Relaxed structures from a DFT study of the reaction Ga (adatom) + Ge (top layer) → Ga (top layer) + Ge (adatom) (incorporation of an adatom) on clean Ge(001)-2×1

They can include metastable forms and reference structures, such as a clean host or a free molecule. Learned potentials proposed many of the starting structures, and made any amorphous part.

A slab (GaGe112H32, net moment 1 μB), relaxed in r2SCAN+rVV10 with the first 64 atoms held:
145
Lattice="16.001 0 0 0 16.001 0 0 0 25" pbc="T T F"
H 2 0.829 6
H 6 0.829 6
H 10.001 0.829 6
H 14.001 0.829 6
H 2 3.171 6
H 6 3.171 6
H 10.001 3.171 6
H 14.001 3.171 6
H 2 4.829 6
H 6 4.829 6
H 10.001 4.829 6
H 14.001 4.829 6
H 2 7.171 6
H 6 7.171 6
H 10.001 7.171 6
H 14.001 7.171 6
H 2 8.83 6
H 6 8.83 6
H 10.001 8.83 6
H 14.001 8.83 6
H 2 11.172 6
H 6 11.172 6
H 10.001 11.172 6
H 14.001 11.172 6
H 2 12.83 6
H 6 12.83 6
H 10.001 12.83 6
H 14.001 12.83 6
H 2 15.172 6
H 6 15.172 6
H 10.001 15.172 6
H 14.001 15.172 6
Ge 2 2 7
Ge 6 2 7
Ge 10.001 2 7
Ge 14.001 2 7
Ge 2 6 7
Ge 6 6 7
Ge 10.001 6 7
Ge 14.001 6 7
Ge 2 10.001 7
Ge 6 10.001 7
Ge 10.001 10.001 7
Ge 14.001 10.001 7
Ge 2 14.001 7
Ge 6 14.001 7
Ge 10.001 14.001 7
Ge 14.001 14.001 7
Ge 0 2 8.414
Ge 4 2 8.414
Ge 8.001 2 8.414
Ge 12.001 2 8.414
Ge 0 6 8.414
Ge 4 6 8.414
Ge 8.001 6 8.414
Ge 12.001 6 8.414
Ge 0 10.001 8.414
Ge 4 10.001 8.414
Ge 8.001 10.001 8.414
Ge 12.001 10.001 8.414
Ge 0 14.001 8.414
Ge 4 14.001 8.414
Ge 8.001 14.001 8.414
Ge 12.001 14.001 8.414
Ge 7.946 0.002 9.828
Ge 4.06 3.999 9.818
Ge 7.982 4 9.825
Ge 12.045 4.002 9.83
Ge 15.992 4.003 9.819
Ge 4.026 7.996 9.834
Ge 7.951 8 9.829
Ge 12.017 8.001 9.829
Ge 15.942 8.002 9.821
Ge 4.046 12.002 9.81
Ge 7.99 12.002 9.831
Ge 12.046 11.999 9.836
Ge 15.975 12.004 9.827
Ge 4.014 15.998 9.818
Ge 12.018 15.998 9.82
Ge 15.953 15.996 9.809
Ge 2.034 4 11.143
Ge 1.973 8 11.142
Ge 2.023 12.002 11.14
Ge 1.972 15.999 11.141
Ge 9.983 0.009 11.151
Ge 10.014 4.008 11.166
Ge 9.98 7.996 11.163
Ge 10.022 11.997 11.187
Ge 6.021 3.98 11.321
Ge 14.03 4.007 11.309
Ge 5.994 7.98 11.346
Ge 13.979 8.015 11.328
Ge 6.009 12.001 11.297
Ge 14.017 12.01 11.337
Ge 5.967 15.988 11.316
Ge 13.99 15.976 11.295
Ge 2.009 1.998 12.528
Ge 9.961 2.006 12.542
Ge 2.007 6 12.534
Ge 1.998 10.001 12.527
Ge 1.992 14 12.532
Ge 9.976 5.998 12.564
Ge 10.018 9.981 12.583
Ge 9.994 14.024 12.563
Ge 14.061 1.979 12.715
Ge 5.994 1.975 12.776
Ge 6.01 5.961 12.803
Ge 14.021 6.001 12.772
Ge 5.976 10.014 12.758
Ge 13.996 10.017 12.798
Ge 5.982 13.982 12.766
Ge 13.985 14.014 12.804
Ge 11.982 2.083 14.015
Ge 0.097 1.866 14.117
Ge 8.075 1.87 14.108
Ge 3.918 2.12 14.123
Ge 3.918 5.857 14.132
Ge 0.092 6.134 14.125
Ge 11.92 6.093 14.08
Ge 0.087 9.875 14.118
Ge 8.016 10.026 14.145
Ge 3.908 10.131 14.119
Ge 3.908 13.865 14.12
Ge 0.079 14.133 14.126
Ge 8.041 14.165 14.124
Ge 8.088 5.933 14.178
Ge 11.928 10.13 14.152
Ge 11.898 13.964 14.169
Ge 0.983 4 14.906
Ge 3.024 7.995 14.907
Ge 0.983 12.002 14.91
Ge 9.029 12.088 14.883
Ge 3.015 15.993 14.914
Ge 10.953 0.09 14.993
Ga 9.001 8.002 15.046
Ge 8.571 3.878 15.431
Ge 11.504 4.046 15.374
Ge 11.436 8.081 15.439
Ge 3.373 3.986 15.741
Ge 0.63 8.006 15.734
Ge 3.374 11.999 15.737
Ge 11.396 12.038 15.717
Ge 0.623 15.999 15.738
Ge 8.534 0.02 15.753
Ge 10.145 2.775 16.904

A slab (GaGe112H32, net moment 1 μB), relaxed in r2SCAN+rVV10 with the first 64 atoms held:
145
Lattice="16.001 0 0 0 16.001 0 0 0 25" pbc="T T F"
H 2 0.829 6
H 6 0.829 6
H 10.001 0.829 6
H 14.001 0.829 6
H 2 3.171 6
H 6 3.171 6
H 10.001 3.171 6
H 14.001 3.171 6
H 2 4.829 6
H 6 4.829 6
H 10.001 4.829 6
H 14.001 4.829 6
H 2 7.171 6
H 6 7.171 6
H 10.001 7.171 6
H 14.001 7.171 6
H 2 8.83 6
H 6 8.83 6
H 10.001 8.83 6
H 14.001 8.83 6
H 2 11.172 6
H 6 11.172 6
H 10.001 11.172 6
H 14.001 11.172 6
H 2 12.83 6
H 6 12.83 6
H 10.001 12.83 6
H 14.001 12.83 6
H 2 15.172 6
H 6 15.172 6
H 10.001 15.172 6
H 14.001 15.172 6
Ge 2 2 7
Ge 6 2 7
Ge 10.001 2 7
Ge 14.001 2 7
Ge 2 6 7
Ge 6 6 7
Ge 10.001 6 7
Ge 14.001 6 7
Ge 2 10.001 7
Ge 6 10.001 7
Ge 10.001 10.001 7
Ge 14.001 10.001 7
Ge 2 14.001 7
Ge 6 14.001 7
Ge 10.001 14.001 7
Ge 14.001 14.001 7
Ge 0 2 8.414
Ge 4 2 8.414
Ge 8.001 2 8.414
Ge 12.001 2 8.414
Ge 0 6 8.414
Ge 4 6 8.414
Ge 8.001 6 8.414
Ge 12.001 6 8.414
Ge 0 10.001 8.414
Ge 4 10.001 8.414
Ge 8.001 10.001 8.414
Ge 12.001 10.001 8.414
Ge 0 14.001 8.414
Ge 4 14.001 8.414
Ge 8.001 14.001 8.414
Ge 12.001 14.001 8.414
Ge 4.054 0.001 9.817
Ge 15.986 0.002 9.822
Ge 4.019 4 9.829
Ge 7.942 4.001 9.832
Ge 12.011 3.998 9.83
Ge 15.936 4.001 9.824
Ge 4.063 7.995 9.818
Ge 7.994 8.002 9.837
Ge 12.048 8.004 9.839
Ge 15.992 7.996 9.817
Ge 4.01 12.003 9.817
Ge 7.949 12.001 9.823
Ge 12.024 12.001 9.82
Ge 15.944 12.004 9.817
Ge 7.98 15.999 9.82
Ge 12.06 15.998 9.825
Ge 2.028 0.004 11.144
Ge 10.021 0.003 11.142
Ge 1.967 4.002 11.142
Ge 2.034 7.997 11.14
Ge 1.97 11.999 11.142
Ge 9.986 11.977 11.144
Ge 9.973 4.01 11.161
Ge 10.025 7.984 11.197
Ge 6.02 0.014 11.316
Ge 14.029 0.009 11.327
Ge 5.975 4.012 11.34
Ge 13.97 4.005 11.33
Ge 6.025 7.974 11.321
Ge 14.037 7.982 11.311
Ge 5.972 11.996 11.307
Ge 13.981 12 11.319
Ge 1.999 2.002 12.534
Ge 10.007 1.993 12.538
Ge 2.002 6 12.535
Ge 1.997 9.998 12.528
Ge 1.998 14.002 12.528
Ge 10.03 13.975 12.513
Ge 9.965 5.979 12.594
Ge 9.995 10.025 12.576
Ge 5.971 9.992 12.741
Ge 14.025 9.985 12.745
Ge 5.996 2.003 12.789
Ge 14 2.007 12.791
Ge 6.037 5.996 12.826
Ge 13.987 5.997 12.8
Ge 5.96 14.004 12.755
Ge 14.011 14.008 12.776
Ge 3.911 1.88 14.129
Ge 11.911 1.914 14.131
Ge 0.085 2.133 14.129
Ge 8.081 2.163 14.13
Ge 0.082 5.868 14.124
Ge 3.923 6.135 14.122
Ge 3.912 9.864 14.115
Ge 11.956 9.856 14.072
Ge 8.018 9.953 14.096
Ge 0.084 10.12 14.113
Ge 0.088 13.872 14.124
Ge 8.074 14.038 14.05
Ge 3.902 14.136 14.133
Ge 11.908 14.16 14.093
Ge 8.096 5.922 14.215
Ge 11.917 6.165 14.174
Ge 0.984 0.003 14.913
Ge 9.049 0.088 14.933
Ge 3.013 4.013 14.914
Ge 10.992 4.04 14.934
Ge 0.985 7.994 14.91
Ge 3.014 11.994 14.902
Ga 9.121 7.981 15.069
Ge 11.526 11.992 15.195
Ge 8.6 11.993 15.282
Ge 3.375 0.009 15.744
Ge 11.431 0.014 15.735
Ge 0.623 4.003 15.742
Ge 3.377 8.001 15.737
Ge 0.619 11.991 15.729
Ge 8.61 4 15.75
Ge 11.544 8.073 15.799
Ge 10.114 11.169 16.974
